Relaxed crystal structures

ZnRe2O8 (P-3m1), relaxed in r2SCAN+rVV10:
{"group": "P-3m1", "cell": {"a": 5.714, "c": 6.002}, "sites": [["Zn", "1a", 0, 0, 0], ["Re", "2d", "1/3", "2/3", 0.2905], ["O", "2d", "1/3", "2/3", 0.5757], ["O", "6i", 0.1682, 0.8318, 0.1962]]}

Bi2ZnTiO6 (Cm), relaxed in r2SCAN+rVV10:
{"group": "Cm", "cell": {"a": 5.399, "b": 5.348, "c": 9.383, "beta": 90.9}, "sites": [["Bi", "2a", 0, 0, 0], ["Bi", "2a", 0.0687, 0, 0.534], ["Zn", "2a", 0.4973, 0, 0.7973], ["Ti", "2a", 0.4981, 0, 0.3105], ["O", "2a", 0.4569, 0, 0.5896], ["O", "2a", 0.4983, 0, 0.1291], ["O", "4b", 0.229, 0.2408, 0.3674], ["O", "4b", 0.2452, 0.2496, 0.8741]]}

ZnHfCl6 (P-31c), relaxed in r2SCAN+rVV10:
{"group": "P-31c", "cell": {"a": 6.222, "c": 11.717}, "sites": [["Zn", "2a", 0, 0, 0.25], ["Hf", "2c", "1/3", "2/3", 0.25], ["Cl", "12i", 0.0202, 0.3338, 0.1301]]}
